Relaxed point defects in AlCdSbTe (Pca21)

Each is one defect in a periodic cell, named by the atoms that it adds and removes. Nearby atoms may have rearranged, and its site needn't be the most stable one. Unless it was free, the lattice is the bulk crystal's, which may come from another functional.

One interstitial Sb atom (Al12Cd12Sb13Te12, charge +2, atomic moments summing to 0.5 μB), relaxed in r2SCAN+rVV10:
49
Lattice="-7.7079 0 7.3094 0 -8.9658 7.3094 7.7079 8.9658 7.3094" pbc="T T T"
Sb 0.739 1.014 2.604
Al -0.702 -0.952 3.604
Sb -4.722 0.95 6.176
Sb 3.26 1.04 6.214
Sb -0.729 -0.975 6.32
Te -0.469 -5.599 6.497
Te -0.489 3.313 6.591
Te 3.351 5.627 6.56
Al -3.353 -1.134 7.179
Al 0.875 1.061 7.295
Cd 4.56 3.182 7.373
Cd 0.602 -3.15 7.482
Sb -1.883 1.095 8.317
Sb -3.136 -1.102 9.942
Sb 4.637 -1.033 9.914
Sb 4.557 7.961 9.937
Sb 0.892 0.96 9.991
Te -3.314 3.306 10.116
Te -3.324 -5.667 10.189
Te -7.316 -3.247 10.214
Te 4.378 3.321 10.182
Te 0.537 5.676 10.223
Te 0.523 -3.352 10.272
Al -4.557 -7.934 10.827
Al -0.594 -1.072 10.938
Al -4.509 1.022 10.885
Cd -4.639 -3.31 10.959
Al 3.377 1.021 10.993
Cd 7.077 3.133 10.983
Cd -0.523 3.151 11.02
Cd 3.244 5.796 11.03
Cd -0.639 -5.866 11.066
Cd 3.233 -3.087 11.073
Sb -0.675 -0.993 13.58
Sb 3.174 0.991 13.621
Te -4.432 -3.121 13.761
Te -0.463 3.329 13.827
Te 3.282 5.555 13.853
Cd -3.598 -5.647 14.478
Al 0.687 1.066 14.537
Al -7.145 -7.903 14.571
Al 4.503 -1.068 14.589
Al -3.111 -0.973 14.575
Cd 0.669 -3.108 14.731
Cd 4.56 3.123 14.672
Cd 0.574 5.857 14.681
Sb 0.701 1 17.184
Al -0.622 -1.039 18.233
Sb -0.768 -0.978 20.889

One interstitial Sb atom (Al12Cd12Sb13Te12, charge -2, atomic moments summing to 0.5 μB), relaxed in r2SCAN+rVV10:
49
Lattice="-7.7079 0 7.3094 0 -8.9658 7.3094 7.7079 8.9658 7.3094" pbc="T T T"
Sb 0.527 0.455 2.72
Al -0.935 -1.395 3.741
Sb 3.071 1.1 6.114
Sb -4.547 1.02 6.249
Te -0.538 3.335 6.34
Sb -0.742 -1.075 6.375
Te 3.332 5.666 6.363
Te -0.601 -5.671 6.472
Al 0.624 1.106 7.142
Cd 4.468 3.194 7.243
Al -3.225 -1.021 7.28
Cd 0.579 -3.233 7.601
Sb 1.943 -5.725 9.222
Sb 0.779 0.992 9.81
Sb 4.545 -1.089 9.882
Sb -3.37 -0.818 9.923
Sb 4.45 7.878 9.861
Te 0.548 5.737 10.006
Te 4.302 3.27 10.111
Te -3.357 -5.655 10.168
Te -7.252 -3.478 10.257
Te -2.667 3.316 10.337
Te 0.174 -2.978 10.415
Cd 3.138 -3.394 10.747
Al -4.679 1.348 10.732
Cd -0.536 -5.971 10.801
Al -4.5 -7.956 10.91
Al -0.914 -0.714 10.917
Al 3.202 0.948 10.86
Cd -4.486 -3.102 11.04
Cd 6.995 3.001 10.975
Cd 3.16 5.756 11.024
Cd -0.029 3.231 11.148
Sb 3.094 0.96 13.532
Sb -0.822 -0.827 13.582
Te -4.391 -3.247 13.856
Te -0.418 3.379 13.931
Te 3.299 5.667 13.859
Cd 0.587 -3.089 14.416
Al 4.523 -1.073 14.492
Al -3.289 -0.927 14.517
Al 0.663 1.072 14.617
Cd 4.413 3.128 14.644
Al -6.974 -7.804 14.757
Cd -3.18 -5.797 14.811
Cd 0.592 5.946 14.764
Sb 0.732 0.914 17.252
Al -0.698 -1.1 18.218
Sb -0.695 -0.885 20.884

One interstitial Al atom (Al13Cd12Sb12Te12, charge +3), relaxed in r2SCAN+rVV10:
49
Lattice="-7.7079 0 7.3094 0 -8.9658 7.3094 7.7079 8.9658 7.3094" pbc="T T T"
Sb 0.707 0.984 2.57
Al -0.681 -1.027 3.581
Sb -4.612 0.992 6.238
Sb -0.766 -1.008 6.255
Sb 3.125 0.971 6.267
Te -0.503 -5.634 6.453
Te 3.37 5.64 6.539
Te -0.483 3.312 6.605
Al -3.253 -1.081 7.141
Al 0.649 1.006 7.209
Cd 4.479 3.126 7.328
Cd 0.556 -3.167 7.373
Al -1.823 1.226 9.271
Sb -3.124 -1.039 9.874
Sb 4.593 -0.922 9.899
Sb 0.77 0.886 9.932
Sb 4.566 8.003 9.909
Te -3.285 -5.627 10.148
Te 4.361 3.432 10.135
Te 0.511 -3.415 10.2
Te -7.217 -3.272 10.169
Te -3.263 3.246 10.221
Te 0.482 5.687 10.168
Al -4.494 -7.888 10.88
Al -4.6 0.988 10.935
Cd 7.087 3.138 10.934
Al -0.624 -1.197 10.973
Al 3.38 1.169 10.969
Cd 3.184 5.9 11.021
Cd -0.635 -5.916 11.094
Cd 3.097 -2.849 11.122
Cd -4.632 -3.399 11.163
Cd -0.388 3.222 11.179
Sb -0.718 -0.994 13.595
Sb 3.127 1.008 13.58
Te 3.316 5.615 13.829
Te -4.393 -3.291 13.944
Te -0.488 3.315 13.93
Al -7.082 -7.88 14.532
Cd -3.263 -5.797 14.563
Al -3.17 -1.024 14.558
Al 4.514 -1.029 14.557
Al 0.671 1.039 14.578
Cd 4.521 3.155 14.622
Cd 0.673 -3.122 14.666
Cd 0.634 5.872 14.653
Sb 0.746 0.974 17.223
Al -0.656 -1.017 18.258
Sb -0.74 -0.968 20.897

Sb in place of one Cd atom (Al12Cd11Sb13Te12, charge +3), relaxed in r2SCAN+rVV10:
48
Lattice="-7.7079 0 7.3094 0 -8.9658 7.3094 7.7079 8.9658 7.3094" pbc="T T T"
Sb 0.775 0.959 2.651
Al -0.655 -1.078 3.554
Sb -4.498 0.959 6.208
Sb -0.785 -0.905 6.276
Sb 3.142 1.047 6.269
Te -0.509 -5.76 6.496
Te -0.509 3.346 6.484
Te 3.343 5.655 6.527
Sb 0.61 -3.234 7.326
Al -3.277 -1.118 7.326
Al 0.711 1.134 7.294
Cd 4.525 3.184 7.37
Sb 4.591 -0.97 9.92
Sb 0.744 1.045 9.93
Sb 4.579 7.946 9.921
Sb -3.144 -0.995 9.959
Te -3.348 -5.644 10.21
Te -7.217 -3.324 10.204
Te 0.507 -3.277 10.158
Te -3.346 3.326 10.181
Te 4.344 3.34 10.191
Te 0.499 5.672 10.217
Al -4.501 -7.947 10.856
Cd -4.514 -3.163 10.95
Al -0.674 -0.953 10.877
Al -4.479 1.063 10.938
Al 3.215 1.063 10.901
Cd 7.057 3.114 10.866
Cd -0.656 -5.903 10.979
Cd 3.323 -3.138 11.024
Cd -0.638 3.178 11.019
Cd 3.204 5.819 11.015
Sb -0.729 -1.056 13.543
Sb 3.119 0.962 13.551
Te -0.482 3.348 13.831
Te 3.315 5.624 13.847
Te -4.357 -3.302 13.852
Al 0.636 1.044 14.525
Al -6.911 -7.998 14.633
Al -3.188 -0.956 14.585
Al 4.509 -1.047 14.573
Cd -3.192 -5.897 14.713
Cd 0.658 -3.142 14.724
Cd 4.379 3.128 14.708
Cd 0.602 5.868 14.669
Sb 0.746 0.971 17.183
Al -0.646 -1.024 18.198
Sb -0.743 -0.902 20.861

Cd in place of one Te atom (Al12Cd13Sb12Te11, charge -2), loosely relaxed in r2SCAN+rVV10:
48
Lattice="-7.7079 0 7.3094 0 -8.9658 7.3094 7.7079 8.9658 7.3094" pbc="T T T"
Sb 0.789 0.75 2.57
Al -0.622 -1.153 3.698
Sb 3.105 0.998 6.241
Sb -4.603 1.071 6.28
Sb -0.721 -1.058 6.356
Te -0.603 3.261 6.373
Te -0.511 -5.665 6.598
Te 3.471 5.635 6.863
Al 0.608 1.085 7.213
Al -3.219 -0.964 7.271
Cd 4.554 3.033 7.42
Cd -0.121 -3.086 8.32
Sb 4.619 -0.988 9.894
Sb 0.789 1.176 9.861
Sb -3.038 -0.95 9.951
Sb 4.631 8.013 10.003
Te 0.483 5.673 10.076
Te -3.284 -5.61 10.207
Te -7.139 -3.392 10.237
Te -3.443 3.421 10.201
Te 4.438 3.329 10.252
Cd -0.365 -5.813 10.589
Al -0.408 -1.052 10.623
Al -4.461 -7.863 10.933
Cd 0.711 -3.41 10.944
Al 3.238 1.049 10.889
Al -4.471 1.067 10.884
Cd -0.732 3.193 10.941
Cd 3.183 5.84 10.97
Cd 7.149 3.064 11.096
Cd -4.401 -3.089 11.158
Cd 3.294 -2.965 11.357
Sb -0.801 -1.033 13.402
Sb 3.116 0.953 13.563
Te -0.47 3.248 13.8
Te 3.331 5.693 13.835
Te -4.701 -3.242 14.003
Cd 0.599 -3.212 14.447
Al -3.25 -1.103 14.514
Al 0.62 0.926 14.524
Al -7.078 -7.964 14.554
Al 4.568 -1.001 14.648
Cd -3.293 -5.65 14.653
Cd 4.44 3.142 14.671
Cd 0.614 5.77 14.715
Sb 0.785 0.962 17.202
Al -0.627 -1.046 18.193
Sb -0.718 -1.047 20.867

Cd in place of one Te atom (Al12Cd13Sb12Te11, charge -4), relaxed in r2SCAN+rVV10:
48
Lattice="-7.7079 0 7.3094 0 -8.9658 7.3094 7.7079 8.9658 7.3094" pbc="T T T"
Sb 0.744 0.786 2.512
Al -0.635 -1.156 3.543
Sb -0.698 -1.044 6.177
Sb -4.565 1.045 6.241
Sb 3.1 0.975 6.174
Te -0.394 -5.628 6.487
Te -0.614 3.246 6.673
Te 3.358 5.568 6.652
Al -3.149 -0.995 7.207
Al 0.631 1.002 7.249
Cd 4.548 3.048 7.32
Cd 0.781 -3.004 7.61
Sb 4.518 -1.233 9.881
Sb -2.947 -0.966 9.86
Sb 0.702 1.044 9.907
Sb 4.569 7.957 9.944
Te -7.159 -3.433 10.14
Te -3.108 -5.685 10.188
Cd 0.686 -3.553 10.207
Te 4.363 3.227 10.153
Te -3.703 3.509 10.281
Te 0.46 5.629 10.251
Cd -4.339 -3.165 10.824
Al -4.48 1.02 10.783
Cd -0.935 3.105 10.792
Al -4.446 -7.851 10.895
Al -0.364 -1.23 10.851
Al 3.19 0.868 10.876
Cd 7.06 3.038 11.029
Cd 3.226 5.743 10.965
Cd -0.211 -5.849 11.09
Cd 2.172 -1.697 11.846
Sb 3.177 0.983 13.55
Sb -0.681 -0.971 13.551
Te -4.278 -3.247 13.655
Te -0.458 3.281 13.7
Te 3.377 5.661 13.832
Al -7.066 -7.953 14.492
Al -3.15 -0.995 14.541
Al 4.483 -1.107 14.591
Al 0.689 1.04 14.556
Cd 0.613 5.803 14.608
Cd 0.575 -3.194 14.695
Cd 4.593 3.124 14.661
Cd -3.373 -5.72 14.799
Sb 0.782 0.967 17.215
Al -0.726 -1.037 18.133
Sb -0.772 -1.012 20.831

Cd in place of one Te atom (Al12Cd13Sb12Te11, charge -3, atomic moments summing to 0.4 μB), loosely relaxed in r2SCAN+rVV10:
48
Lattice="-7.7079 0 7.3094 0 -8.9658 7.3094 7.7079 8.9658 7.3094" pbc="T T T"
Sb 0.793 0.81 2.543
Al -0.622 -1.136 3.531
Sb -0.745 -0.972 6.156
Sb -4.592 1.005 6.247
Sb 3.094 0.965 6.176
Te -0.419 -5.603 6.545
Te -0.629 3.284 6.665
Te 3.342 5.563 6.669
Al -3.168 -1.023 7.234
Al 0.621 1.046 7.221
Cd 4.545 3.031 7.322
Cd 0.716 -2.878 7.598
Sb 4.517 -1.181 9.884
Sb -2.871 -1.02 9.888
Sb 0.73 1.113 9.877
Sb 4.58 7.946 9.94
Te -7.119 -3.398 10.147
Te -3.138 -5.735 10.159
Cd 0.672 -3.586 10.168
Te 4.435 3.281 10.16
Te 0.458 5.653 10.249
Te -3.681 3.475 10.274
Al -0.258 -1.159 10.848
Al -4.419 0.981 10.795
Al 3.231 0.975 10.816
Cd -0.921 3.145 10.816
Al -4.462 -7.896 10.898
Cd -4.302 -3.199 10.856
Cd 3.219 5.759 10.982
Cd -0.254 -5.851 11.105
Cd 7.143 3.082 11.062
Cd 2.281 -1.825 11.742
Sb -0.749 -1 13.536
Sb 3.126 0.927 13.508
Te -4.361 -3.29 13.691
Te -0.472 3.267 13.708
Te 3.367 5.629 13.842
Al -7.076 -7.935 14.525
Al -3.214 -1.043 14.532
Al 0.646 1.001 14.541
Al 4.48 -1.113 14.593
Cd 4.556 3.069 14.628
Cd 0.61 5.793 14.61
Cd 0.568 -3.163 14.704
Cd -3.378 -5.768 14.791
Sb 0.767 0.958 17.208
Al -0.728 -1.029 18.171
Sb -0.774 -1.004 20.858

Cd in place of one Sb atom (Al12Cd13Sb11Te12, charge +3), relaxed in r2SCAN+rVV10:
48
Lattice="-7.7079 0 7.3094 0 -8.9658 7.3094 7.7079 8.9658 7.3094" pbc="T T T"
Al -0.787 -1.262 3.659
Sb -0.689 -1.016 6.269
Sb -4.503 0.995 6.29
Sb 3.162 0.977 6.32
Te -0.509 -5.657 6.537
Te 3.344 5.626 6.609
Te -0.462 3.312 6.663
Al -3.169 -1.093 7.206
Al 0.679 1.012 7.242
Cd 0.684 -3.168 7.32
Cd 4.542 3.146 7.372
Cd -6.39 0.081 9.573
Sb -3.121 -1.086 9.877
Sb 4.554 -1.027 9.92
Sb 0.717 1.005 9.889
Sb 4.561 7.966 9.898
Te -3.41 -5.708 10.086
Te -7.176 -3.357 10.123
Te 0.528 -3.286 10.153
Te 4.348 3.307 10.179
Te -3.414 3.373 10.192
Te 0.512 5.683 10.216
Al -4.537 -7.965 10.914
Al -0.618 -1.025 10.928
Al 3.189 1.021 10.876
Cd -4.49 -3.22 11.032
Cd 7.035 3.077 10.971
Cd -0.63 3.165 10.951
Cd 3.227 5.779 11.006
Cd 3.205 -3.094 11.143
Al -4.097 1.05 11.072
Cd -1.005 -5.282 11.319
Sb 3.092 0.962 13.526
Sb -0.736 -0.993 13.574
Sb -0.777 7.874 13.587
Te -4.335 -3.34 13.837
Te -0.497 3.285 13.778
Te 3.378 5.627 13.826
Al -7.075 -7.942 14.121
Al 4.458 -1.039 14.544
Al 0.648 1.041 14.546
Al -3.177 -1.086 14.576
Cd 4.462 3.091 14.555
Cd 0.666 5.738 14.583
Cd -3.207 -5.795 14.702
Cd 0.651 -3.076 14.712
Sb 0.725 0.963 17.213
Al -0.689 -1.049 18.201

Cd in place of one Sb atom (Al12Cd13Sb11Te12, charge -3), loosely relaxed in r2SCAN+rVV10:
48
Lattice="-7.7079 0 7.3094 0 -8.9658 7.3094 7.7079 8.9658 7.3094" pbc="T T T"
Cd 1.179 0.358 2.341
Al -0.623 -0.843 3.633
Sb -4.623 1.043 6.175
Sb -0.765 -0.99 6.329
Sb 3.167 1.047 6.293
Te -0.551 -5.649 6.43
Te -0.479 3.278 6.359
Te 3.34 5.661 6.532
Al -3.221 -0.914 7.339
Al 0.654 1.07 7.25
Cd 4.529 3.172 7.402
Cd 0.557 -3.158 7.456
Sb 4.571 -1.024 9.881
Sb 0.746 0.912 9.928
Sb 4.59 7.959 9.91
Sb -3.076 -0.949 10.015
Te -3.192 3.358 10.144
Te -3.323 -5.57 10.199
Te 4.324 3.321 10.233
Te 0.529 5.574 10.194
Te 0.504 -3.516 10.264
Te -7.37 -3.395 10.298
Cd -0.472 -6.668 10.571
Al -4.448 -7.88 10.838
Cd -4.615 -3.098 10.933
Al -0.581 -1.203 10.871
Al 3.209 1.013 10.896
Al -4.525 1.152 10.928
Cd 3.211 -3.202 10.968
Cd -0.567 3.047 11.086
Cd 3.217 5.873 11.083
Sb -0.712 -1.03 13.561
Sb 3.132 1.021 13.566
Te -4.414 -3.287 13.825
Te -0.437 3.355 13.903
Te 3.302 5.748 13.923
Al -3.205 -1.031 14.523
Al 4.525 -1.03 14.549
Al 0.65 1.02 14.547
Al -7.092 -7.88 14.628
Cd -3.167 -5.817 14.584
Cd 0.58 -3.246 14.663
Cd 4.47 3.205 14.701
Cd 0.604 6.045 14.861
Sb 0.769 0.853 17.191
Al -0.677 -1.142 18.169
Cd -0.599 3.005 18.226
Sb -0.755 -0.944 20.795

Al in place of one Te atom (Al13Cd12Sb12Te11, charge +3), relaxed in r2SCAN+rVV10:
48
Lattice="-7.7079 0 7.3094 0 -8.9658 7.3094 7.7079 8.9658 7.3094" pbc="T T T"
Sb 0.84 0.881 2.511
Al -0.678 -1.063 3.513
Sb -0.79 -0.836 6.184
Sb -4.567 0.986 6.201
Sb 3.18 0.989 6.21
Te -0.437 3.463 6.376
Te -0.54 -5.677 6.508
Te 3.294 5.655 6.492
Cd 0.575 -3.126 6.729
Al -3.22 -1.04 7.22
Al 0.72 1.104 7.167
Cd 4.495 3.115 7.365
Sb 0.756 1.038 9.846
Sb -3.089 -1.096 9.885
Sb 4.531 -0.983 9.9
Sb 4.558 7.946 9.866
Te -3.373 -5.644 10.145
Te -3.377 3.28 10.101
Te -7.214 -3.338 10.201
Te 4.338 3.351 10.156
Te 0.475 5.641 10.362
Al -4.512 -7.959 10.858
Cd -0.784 -6.217 10.925
Cd 3.245 -3.204 10.88
Al -0.7 -0.843 10.914
Al -4.444 0.985 10.879
Al 3.201 1.09 10.885
Cd -4.512 -3.173 11.036
Cd -0.706 3.098 11.034
Cd 7.045 3.102 10.961
Cd 3.252 5.832 11.056
Al 0.675 -3.208 12.097
Sb 3.118 1.028 13.527
Sb -0.727 -0.991 13.593
Te -0.519 3.307 13.834
Te -4.363 -3.345 13.873
Te 3.331 5.663 13.863
Al -7.029 -7.916 14.487
Al 4.479 -0.99 14.525
Cd -3.218 -5.847 14.587
Al -3.258 -1.074 14.559
Al 0.702 1.084 14.575
Cd 4.454 3.172 14.63
Cd 0.617 5.835 14.673
Cd 0.689 -3.049 14.991
Sb 0.712 0.955 17.216
Al -0.707 -1.035 18.249
Sb -0.754 -0.99 20.893

Al in place of one Te atom (Al13Cd12Sb12Te11, charge +5), relaxed in r2SCAN+rVV10:
48
Lattice="-7.7079 0 7.3094 0 -8.9658 7.3094 7.7079 8.9658 7.3094" pbc="T T T"
Sb 0.729 0.863 2.526
Al -0.68 -1.135 3.562
Sb -0.798 -1.016 6.23
Sb -4.606 0.933 6.206
Sb 3.145 0.933 6.211
Te -0.472 3.228 6.42
Te -0.595 -5.814 6.485
Te 3.351 5.595 6.553
Cd 0.579 -3.291 6.748
Al 0.679 0.95 7.142
Al -3.25 -1.102 7.17
Cd 4.537 3.04 7.274
Sb -3.203 -1.084 9.842
Sb 4.502 -0.922 9.882
Sb 0.831 1.003 9.854
Sb 4.563 7.934 9.895
Te -3.524 -5.725 10.137
Te -3.359 3.226 10.099
Te 4.406 3.5 10.053
Te 0.43 5.58 10.082
Te -7.162 -3.371 10.253
Al -4.568 0.971 10.883
Al 3.349 1.314 10.857
Cd -0.957 -6.343 11.017
Al -0.977 -0.525 11.027
Cd -0.679 3.13 11.021
Cd 7.068 3.101 10.96
Cd 3.088 5.88 10.973
Cd 3.573 -3.284 11.091
Cd -4.465 -3.205 11.117
Al 1.886 -0.941 11.804
Sb 3.07 0.865 13.505
Sb -0.72 -1.017 13.597
Sb -0.717 7.87 13.568
Te -0.485 3.304 13.8
Te 3.241 5.624 13.772
Te -4.354 -3.457 13.931
Al -7.048 -8.015 14.511
Al -3.298 -1.145 14.503
Cd -3.155 -5.967 14.587
Cd 0.618 -3.276 14.597
Al 4.575 -1.093 14.576
Al 0.607 1.074 14.602
Cd 4.486 3.3 14.672
Cd 0.607 5.775 14.764
Sb 0.619 0.888 17.228
Al -0.723 -1.19 18.247
Al 3.108 0.913 18.184

Al in place of one Te atom (Al13Cd12Sb12Te11, charge +4, atomic moments summing to 0.5 μB), relaxed in r2SCAN+rVV10:
48
Lattice="-7.7079 0 7.3094 0 -8.9658 7.3094 7.7079 8.9658 7.3094" pbc="T T T"
Sb 0.746 0.858 2.516
Al -0.681 -1.123 3.551
Sb -0.802 -0.998 6.222
Sb -4.601 0.924 6.198
Sb 3.119 0.945 6.218
Te -0.489 3.246 6.432
Te -0.576 -5.801 6.487
Te 3.356 5.583 6.581
Cd 0.589 -3.273 6.706
Al -3.254 -1.116 7.172
Al 0.657 0.973 7.166
Cd 4.542 3.026 7.306
Sb -3.191 -1.086 9.844
Sb 4.538 -0.931 9.882
Sb 0.787 1.048 9.866
Sb 4.557 7.933 9.901
Te -3.461 -5.696 10.112
Te -3.395 3.227 10.105
Te 4.386 3.459 10.089
Te 0.421 5.607 10.099
Te -7.178 -3.372 10.243
Al 3.311 1.251 10.843
Al -4.556 -8.004 10.865
Al -4.557 0.962 10.888
Cd -0.912 -6.329 11.027
Al -0.943 -0.572 11.016
Cd 7.066 3.084 10.956
Cd -0.707 3.164 11.016
Cd 3.095 5.87 10.984
Cd 3.6 -3.259 11.104
Cd -4.472 -3.201 11.1
Al 1.853 -1.03 11.829
Sb 3.07 0.866 13.506
Sb -0.76 -1.027 13.609
Sb -0.731 7.881 13.557
Te -0.487 3.298 13.804
Te 3.258 5.6 13.788
Te -4.345 -3.443 13.917
Al -7.047 -8.018 14.496
Al -3.317 -1.118 14.524
Cd -3.177 -5.97 14.598
Cd 0.616 -3.253 14.609
Al 4.56 -1.103 14.578
Al 0.599 1.052 14.589
Cd 4.461 3.206 14.622
Cd 0.604 5.784 14.742
Sb 0.678 0.915 17.215
Al -0.685 -1.123 18.228

Te in place of one Sb atom (Al24Cd24Sb23Te25, charge +1), relaxed in r2SCAN+rVV10:
96
Lattice="-7.7079 -8.9658 -7.3094 -7.7079 8.9658 -7.3094 15.4158 0 -7.3094" pbc="T T T"
Te 0.735 1 -19.308
Al -0.701 -1.103 -18.294
Al -4.517 1.038 -18.313
Al 3.281 1.037 -18.295
Cd 3.236 -3.159 -18.215
Sb -8.45 -0.995 -15.661
Sb -4.605 1 -15.655
Sb -0.747 -0.99 -15.647
Sb 3.102 0.999 -15.65
Te -4.362 -3.313 -15.397
Te 3.34 -3.311 -15.392
Te -0.5 3.309 -15.385
Te 3.339 5.658 -15.389
Al -10.912 -1.05 -14.683
Al -3.223 -1.038 -14.668
Al 4.502 -1.045 -14.668
Al -7.069 1.045 -14.671
Al 0.646 1.036 -14.654
Cd 4.467 -5.825 -14.603
Cd -7.08 -3.14 -14.57
Cd 0.625 -3.149 -14.569
Cd -3.237 3.148 -14.574
Cd 4.489 3.154 -14.577
Cd 0.622 5.847 -14.568
Sb 0.74 -7.974 -12.011
Sb -10.825 -1.013 -12.017
Sb -3.107 -0.996 -12.007
Sb 4.598 -0.996 -12.006
Sb -6.963 0.993 -12.009
Sb 0.748 0.993 -11.997
Sb 8.452 0.994 -12.009
Sb 4.587 7.982 -12.017
Te 4.346 -5.661 -11.765
Te 8.242 -3.306 -11.763
Te -11.078 3.315 -11.757
Te 8.229 5.665 -11.751
Te -3.351 -5.649 -11.742
Te -7.208 -3.317 -11.737
Te 0.51 -3.322 -11.743
Te -3.347 3.314 -11.745
Te 4.366 3.319 -11.748
Te 0.514 5.648 -11.743
Al -8.353 -1.038 -11.016
Al -0.647 -1.047 -11.014
Al 7.055 -1.036 -11.013
Al -4.499 1.039 -11.016
Al 3.213 1.044 -11.011
Al 10.915 1.042 -11.023
Al -0.649 7.921 -11.017
Cd -0.638 -5.831 -10.926
Cd 7.003 -5.7 -10.874
Cd -4.485 -3.14 -10.927
Cd 3.219 -3.131 -10.914
Cd 10.949 -3.125 -10.903
Cd -8.338 3.134 -10.928
Cd -0.636 3.139 -10.922
Cd 7.072 3.133 -10.921
Cd -4.485 5.821 -10.926
Cd 3.226 5.818 -10.913
Sb -8.46 -0.984 -8.355
Sb -0.745 -0.989 -8.351
Sb 6.951 -0.989 -8.351
Sb -4.602 0.997 -8.351
Sb 10.802 0.998 -8.362
Sb -4.584 -7.963 -8.342
Sb 3.104 0.999 -8.349
Te -8.218 -5.645 -8.067
Te -0.5 -5.644 -8.093
Te -4.357 -3.305 -8.094
Te 3.345 -3.312 -8.088
Te -8.22 3.316 -8.094
Te -0.507 3.321 -8.091
Te 7.195 3.319 -8.094
Te -4.36 5.649 -8.093
Al -7.065 -7.923 -7.445
Al -3.205 -1.032 -7.362
Al 4.49 -1.037 -7.358
Al 12.192 -1.03 -7.371
Al -7.061 1.045 -7.363
Al 0.642 1.047 -7.364
Al 8.345 1.045 -7.365
Cd -3.209 -5.802 -7.287
Cd -7.067 -3.119 -7.289
Cd 0.627 -3.131 -7.263
Cd -3.219 3.138 -7.274
Cd 4.481 3.141 -7.267
Cd -7.07 5.812 -7.279
Sb -3.102 -0.991 -4.696
Sb 4.596 -0.998 -4.693
Sb 0.746 0.997 -4.695
Te 0.502 -3.321 -4.431
Te -3.344 3.314 -4.436
Al -0.639 -1.041 -3.712
Al 3.207 1.043 -3.713
Cd -0.631 3.138 -3.617
Sb -0.754 -1.01 -1.034

Al in place of one Cd atom (Al25Cd23Sb24Te24, charge +1), relaxed in r2SCAN+rVV10:
96
Lattice="-7.7079 -8.9658 -7.3094 -7.7079 8.9658 -7.3094 15.4158 0 -7.3094" pbc="T T T"
Sb 0.762 0.984 -19.305
Al -0.654 -1.05 -18.327
Al -4.503 1.033 -18.324
Al 3.224 1.034 -18.318
Cd 3.212 -3.141 -18.24
Sb -8.458 -0.985 -15.668
Sb -0.753 -0.989 -15.663
Sb -4.612 1.002 -15.657
Sb 3.147 0.976 -15.655
Te -4.355 -3.313 -15.398
Te 3.323 -3.313 -15.406
Te -0.48 3.318 -15.433
Te 3.338 5.657 -15.427
Al 4.51 -1.078 -14.651
Al -10.908 -1.045 -14.66
Al -3.218 -1.035 -14.668
Al -7.079 1.049 -14.665
Al 0.666 1.032 -14.684
Cd 4.464 -5.792 -14.56
Cd -7.079 -3.138 -14.615
Cd 0.602 -3.143 -14.573
Cd -3.206 3.14 -14.597
Cd 4.481 3.151 -14.58
Cd 0.627 5.823 -14.562
Sb 0.749 -7.977 -12.02
Sb -10.799 -1.002 -11.99
Sb -3.108 -1.001 -11.997
Sb 4.582 -0.995 -11.996
Sb -6.967 0.983 -11.992
Sb 0.743 0.989 -12.017
Sb 8.467 1.016 -11.999
Sb 4.596 7.966 -12.009
Te 8.213 -3.302 -11.914
Te -7.195 -3.326 -11.78
Te -3.343 3.315 -11.761
Te 8.212 5.649 -11.756
Te 4.367 -5.651 -11.736
Te -3.345 -5.647 -11.733
Te 0.508 -3.321 -11.743
Te -11.054 3.312 -11.749
Te 4.361 3.316 -11.748
Te 0.508 5.647 -11.74
Al 7.051 -1.009 -11.053
Al -8.333 -1.074 -11.007
Al -0.644 -1.047 -11.019
Al -4.495 1.046 -11.028
Al 10.928 1.045 -11.006
Al 3.197 1.052 -11.012
Al -0.647 7.926 -11.024
Cd -0.626 -5.836 -10.929
Cd 7.077 -5.843 -10.946
Cd -4.498 -3.146 -10.947
Cd 3.216 -3.149 -10.914
Cd 10.948 -3.146 -10.945
Cd -8.336 3.141 -10.926
Cd -0.633 3.133 -10.933
Cd 7.067 3.152 -10.92
Cd -4.47 5.826 -10.925
Cd 3.224 5.821 -10.919
Sb -4.589 -7.975 -8.362
Sb -0.78 -1.023 -8.351
Sb 6.979 -1.01 -8.386
Sb -4.598 1.028 -8.36
Sb -8.384 -1.109 -8.296
Sb 3.092 0.987 -8.348
Sb 10.838 1.011 -8.344
Te -0.533 -5.635 -8.089
Te -8.173 -5.544 -8.07
Te -4.529 -3.3 -8.05
Te 3.348 -3.319 -8.089
Te -8.217 3.292 -8.092
Te -0.505 3.305 -8.098
Te 7.188 3.306 -8.09
Te -4.368 5.66 -8.089
Al -3.244 -1.009 -7.353
Al 4.508 -1.045 -7.383
Al 12.207 -1.04 -7.362
Al 0.623 1.023 -7.359
Al 8.361 1.038 -7.378
Al -7.023 -7.905 -7.34
Cd -3.24 -5.833 -7.266
Al -7.082 -3.221 -7.274
Cd 0.634 -3.14 -7.258
Al -7.039 1.032 -7.346
Cd 4.47 3.138 -7.269
Cd -3.213 3.164 -7.264
Cd -7.086 5.841 -7.277
Sb -3.105 -0.989 -4.698
Sb 4.605 -0.997 -4.716
Sb 0.746 0.988 -4.689
Te 0.516 -3.319 -4.424
Te -3.339 3.318 -4.424
Al -0.641 -1.047 -3.703
Al 3.217 1.037 -3.72
Cd -0.621 3.152 -3.647
Sb -0.745 -0.948 -1.039
